Relaxed structures from a DFT study of the gas-phase ligand exchange Ru(MeCp)2 + AlH3 → RuH(MeCp) + AlH2(MeCp)

They can include metastable forms and fragments. Learned potentials proposed many of the starting structures.

A free molecule (12 C, 14 H and 1 Ru atoms, singlet), relaxed in ωB97X-D3(BJ):
27
pbc="F F F"
Ru 0.721 0.097 -0.123
C -2.324 1.218 -0.663
H -2.678 0.25 -1.047
H -2.566 1.268 0.409
H -2.89 2.014 -1.176
C -0.849 1.377 -0.889
C 0.055 2.154 -0.09
H -0.212 2.704 0.812
C 1.356 2.093 -0.685
H 2.254 2.585 -0.316
C 1.264 1.278 -1.859
H 2.08 1.042 -2.541
C -0.093 0.839 -1.984
H -0.493 0.211 -2.779
C -1.59 -1.746 1.324
H -1.734 -2.639 1.957
H -2.144 -1.904 0.387
H -2.039 -0.887 1.845
C -0.134 -1.509 1.054
C 0.633 -2.062 -0.025
H 0.241 -2.702 -0.816
C 1.994 -1.642 0.121
H 2.82 -1.903 -0.539
C 2.079 -0.827 1.294
H 2.98 -0.358 1.685
C 0.769 -0.746 1.868
H 0.499 -0.206 2.775

A free molecule (6 C, 8 H and 1 Ru atoms, singlet), relaxed in ωB97X-D3(BJ):
15
pbc="F F F"
Ru 0.951 -1.055 0.66
C -1.955 -0.478 -0.565
H -2.49 -0.892 0.303
H -1.84 -1.275 -1.314
H -2.581 0.316 -1.003
C -0.618 0.067 -0.16
C -0.31 0.706 1.094
H -0.999 0.836 1.928
C 1.061 1.059 1.073
H 1.618 1.508 1.896
C 1.615 0.709 -0.216
H 2.636 0.895 -0.545
C 0.559 0.123 -0.994
H 0.627 -0.23 -2.023
H 1.725 -2.291 -0.136

The reactants' complex (1 Al, 12 C, 17 H and 1 Ru atoms, singlet), relaxed in ωB97X-D3(BJ):
31
pbc="F F F"
Ru 0.437 0.398 -0.503
C -2.46 1.785 -1.172
H -2.9 0.839 -1.52
H -2.716 1.912 -0.11
H -2.93 2.606 -1.737
C -0.972 1.787 -1.369
C -0.011 2.512 -0.589
H -0.238 3.131 0.279
C 1.288 2.289 -1.147
H 2.224 2.702 -0.775
C 1.14 1.427 -2.279
H 1.942 1.071 -2.923
C -0.252 1.118 -2.415
H -0.696 0.487 -3.184
C -2.087 -1.152 0.998
H -2.291 -2.001 1.671
H -2.649 -1.311 0.067
H -2.464 -0.237 1.478
C -0.617 -1.051 0.728
C 0.104 -1.735 -0.305
H -0.341 -2.388 -1.054
C 1.497 -1.455 -0.166
H 2.305 -1.855 -0.776
C 1.658 -0.589 0.98
H 2.592 -0.144 1.325
C 0.337 -0.333 1.519
H 0.119 0.261 2.404
Al 1.95 -2.4 2.525
H 0.666 -3.314 2.308
H 2.021 -1.481 3.83
H 3.344 -2.879 1.912

An intermediate (1 Al, 12 C, 17 H and 1 Ru atoms, singlet), relaxed in ωB97X-D3(BJ):
31
pbc="F F F"
Ru -0.496 0.627 -0.438
C 1.719 -0.049 1.754
H 1.876 0.999 2.052
H 2.136 -0.691 2.549
H 2.287 -0.225 0.832
C 0.257 -0.359 1.569
C -0.739 -0.097 2.665
H -0.355 0.151 3.662
C -1.764 -1.146 2.499
H -2.634 -1.261 3.152
C -1.531 -1.845 1.357
H -2.171 -2.621 0.931
C -0.3 -1.352 0.733
H 0.285 -1.944 0.029
C 2.229 -0.765 -1.867
H 3.005 -0.147 -1.392
H 2.602 -1.073 -2.857
H 2.098 -1.676 -1.264
C 0.945 0 -2.009
C 0.802 1.413 -2.015
H 1.605 2.126 -1.833
C -0.574 1.742 -2.291
H -0.992 2.741 -2.396
C -1.269 0.507 -2.491
H -2.332 0.404 -2.71
C -0.355 -0.562 -2.304
H -0.585 -1.623 -2.396
Al -1.425 1.45 1.598
H -0.069 1.938 0.514
H -2.18 2.701 2.211
H -2.074 0.638 0.156
